Relaxed crystal structures

Nb15VMn16 (Fm-3m), relaxed in r2SCAN:
{"group": "Fm-3m", "cell": {"a": 12.162}, "sites": [["V", "4a", 0, 0, 0], ["Nb", "4b", 0.5, 0.5, 0.5], ["Nb", "8c", 0.25, 0.25, 0.25], ["Nb", "24d", 0, 0.25, 0.25], ["Nb", "24e", 0.2474, 0, 0], ["Mn", "32f", 0.1233, 0.1233, 0.1233], ["Mn", "32f", 0.3748, 0.3748, 0.3748]]}

Nb15Mn16Si (Fm-3m), relaxed in r2SCAN:
{"group": "Fm-3m", "cell": {"a": 12.144}, "sites": [["Si", "4a", 0, 0, 0], ["Nb", "4b", 0.5, 0.5, 0.5], ["Nb", "8c", 0.25, 0.25, 0.25], ["Nb", "24d", 0, 0.25, 0.25], ["Nb", "24e", 0.2443, 0, 0], ["Mn", "32f", 0.1242, 0.1242, 0.1242], ["Mn", "32f", 0.3751, 0.3751, 0.3751]]}

Nb15CrMn16 (Fm-3m), no spin, relaxed in r2SCAN:
{"group": "Fm-3m", "cell": {"a": 12.149}, "sites": [["Cr", "4a", 0, 0, 0], ["Nb", "4b", 0.5, 0.5, 0.5], ["Nb", "8c", 0.25, 0.25, 0.25], ["Nb", "24d", 0, 0.25, 0.25], ["Nb", "24e", 0.2464, 0, 0], ["Mn", "32f", 0.1229, 0.1229, 0.1229], ["Mn", "32f", 0.3748, 0.3748, 0.3748]]}

Nb15Mn16Be (Fm-3m), relaxed in r2SCAN:
{"group": "Fm-3m", "cell": {"a": 12.136}, "sites": [["Be", "4a", 0, 0, 0], ["Nb", "4b", 0.5, 0.5, 0.5], ["Nb", "8c", 0.25, 0.25, 0.25], ["Nb", "24d", 0, 0.25, 0.25], ["Nb", "24e", 0.2421, 0, 0], ["Mn", "32f", 0.1256, 0.1256, 0.1256], ["Mn", "32f", 0.3754, 0.3754, 0.3754]]}

Nb15VMn15Si (R3m), relaxed in r2SCAN:
{"group": "R3m", "cell": {"a": 8.623, "c": 21.075}, "sites": [["V", "3a", 0, 0, 0.996], ["Nb", "3a", 0, 0, 0.251], ["Nb", "3a", 0, 0, 0.501], ["Nb", "3a", 0, 0, 0.7497], ["Nb", "9b", 0.1692, 0.8308, 0.0818], ["Nb", "9b", 0.8343, 0.1657, 0.9177], ["Nb", "9b", 0.8309, 0.1691, 0.1673], ["Nb", "9b", 0.1675, 0.8325, 0.3329], ["Si", "3a", 0, 0, 0.1199], ["Mn", "3a", 0, 0, 0.3745], ["Mn", "3a", 0, 0, 0.6254], ["Mn", "3a", 0, 0, 0.8769], ["Mn", "9b", 0.8371, 0.1629, 0.0418], ["Mn", "9b", 0.1647, 0.8353, 0.9587], ["Mn", "9b", 0.166, 0.834, 0.2081], ["Mn", "9b", 0.8335, 0.1665, 0.7917]]}

Nb15VMn15Be (R3m), relaxed in r2SCAN:
{"group": "R3m", "cell": {"a": 8.595, "c": 21.052}, "sites": [["V", "3a", 0, 0, 0.9983], ["Nb", "3a", 0, 0, 0.2494], ["Nb", "3a", 0, 0, 0.5002], ["Nb", "3a", 0, 0, 0.75], ["Nb", "9b", 0.1659, 0.8341, 0.0824], ["Nb", "9b", 0.8349, 0.1651, 0.9175], ["Nb", "9b", 0.8332, 0.1668, 0.1668], ["Nb", "9b", 0.1668, 0.8332, 0.3332], ["Be", "3a", 0, 0, 0.1201], ["Mn", "3a", 0, 0, 0.3747], ["Mn", "3a", 0, 0, 0.6254], ["Mn", "3a", 0, 0, 0.8766], ["Mn", "9b", 0.8374, 0.1626, 0.0418], ["Mn", "9b", 0.1646, 0.8354, 0.9588], ["Mn", "9b", 0.1658, 0.8342, 0.208], ["Mn", "9b", 0.8335, 0.1665, 0.7916]]}
